Relaxed crystal structures

SrLaPt2 (Amm2), relaxed in r2SCAN:
{"group": "Amm2", "cell": {"a": 4.503, "b": 4.063, "c": 11.231}, "sites": [["Sr", "2a", 0, 0, 0], ["La", "2b", 0.5, 0, 0.2744], ["Pt", "2a", 0, 0, 0.7246], ["Pt", "2b", 0.5, 0, 0.5597]]}

La3Y2Pt3 (P63/mcm), relaxed in r2SCAN:
{"group": "P6_3/mcm", "cell": {"a": 8.512, "c": 6.726}, "sites": [["La", "6g", 0.2563, 0, 0.25], ["Y", "4d", "1/3", "2/3", 0], ["Pt", "6g", 0.6048, 0, 0.25]]}

Y3Sc2Pt3 (P63/mcm), relaxed in r2SCAN:
{"group": "P6_3/mcm", "cell": {"a": 8.347, "c": 5.835}, "sites": [["Y", "6g", 0.2548, 0, 0.25], ["Sc", "4d", "1/3", "2/3", 0], ["Pt", "6g", 0.5997, 0, 0.25]]}

Ca2YPt2 (R-3), relaxed in r2SCAN:
{"group": "R-3", "cell": {"a": 8.635, "c": 17.427}, "sites": [["Ca", "18f", 0.2519, -0.0057, 0.095], ["Y", "3b", 0, 0, 0.5], ["Y", "6c", 0, 0, 0.3037], ["Pt", "18f", 0.5846, 0.9737, 0.0678]]}

Ca9Pt6H (R-3), relaxed in r2SCAN:
{"group": "R-3", "cell": {"a": 8.775, "c": 16.603}, "sites": [["Ca", "18f", 0.2438, 0.9913, 0.0898], ["Ca", "3b", 0, 0, 0.5], ["Ca", "6c", 0, 0, 0.2986], ["Pt", "18f", 0.5871, 0.9806, 0.0684], ["H", "3a", 0, 0, 0]]}

La2YPt2 (R-3), relaxed in r2SCAN:
{"group": "R-3", "cell": {"a": 8.981, "c": 17.275}, "sites": [["La", "18f", 0.2504, 0.9852, 0.0914], ["Y", "3b", 0, 0, 0.5], ["Y", "6c", 0, 0, 0.3052], ["Pt", "18f", 0.5889, 0.9799, 0.0713]]}

Y2ScPt2 (R-3), relaxed in r2SCAN:
{"group": "R-3", "cell": {"a": 8.443, "c": 16.768}, "sites": [["Y", "18f", 0.2577, 0.9934, 0.0933], ["Sc", "3b", 0, 0, 0.5], ["Sc", "6c", 0, 0, 0.3109], ["Pt", "18f", 0.5982, 0.9861, 0.0701]]}

Y3Zr2Pt3 (P63/mcm), relaxed in r2SCAN:
{"group": "P6_3/mcm", "cell": {"a": 8.554, "c": 5.628}, "sites": [["Y", "6g", 0.2603, 0, 0.25], ["Zr", "4d", "1/3", "2/3", 0], ["Pt", "6g", 0.598, 0, 0.25]]}

Y3ZrTiPt3 (P-31m), relaxed in r2SCAN:
{"group": "P-31m", "cell": {"a": 8.45, "c": 5.566}, "sites": [["Y", "6k", 0.26, 0, 0.2506], ["Ti", "2c", "1/3", "2/3", 0], ["Zr", "2d", "1/3", "2/3", 0.5], ["Pt", "6k", 0.5966, 0, 0.2418]]}

Y6ScZr3Pt6 (P312), relaxed in r2SCAN:
{"group": "P312", "cell": {"a": 8.471, "c": 5.713}, "sites": [["Y", "6l", 0.2566, -0.0009, 0.2514], ["Sc", "1c", "1/3", "2/3", 0], ["Zr", "1d", "1/3", "2/3", 0.5], ["Zr", "1e", "2/3", "1/3", 0], ["Zr", "1f", "2/3", "1/3", 0.5], ["Pt", "6l", 0.5966, -0.0017, 0.2533]]}

Lu3Ti2Pt3 (P63/mcm), relaxed in r2SCAN:
{"group": "P6_3/mcm", "cell": {"a": 8.217, "c": 5.386}, "sites": [["Lu", "6g", 0.2579, 0, 0.25], ["Ti", "4d", "1/3", "2/3", 0], ["Pt", "6g", 0.5979, 0, 0.25]]}

Lu3Ti2Pt3 (P63/mcm), no spin, relaxed in r2SCAN:
{"group": "P6_3/mcm", "cell": {"a": 8.18, "c": 5.352}, "sites": [["Lu", "6g", 0.2495, 0, 0.25], ["Ti", "4d", "1/3", "2/3", 0], ["Pt", "6g", 0.5926, 0, 0.25]]}
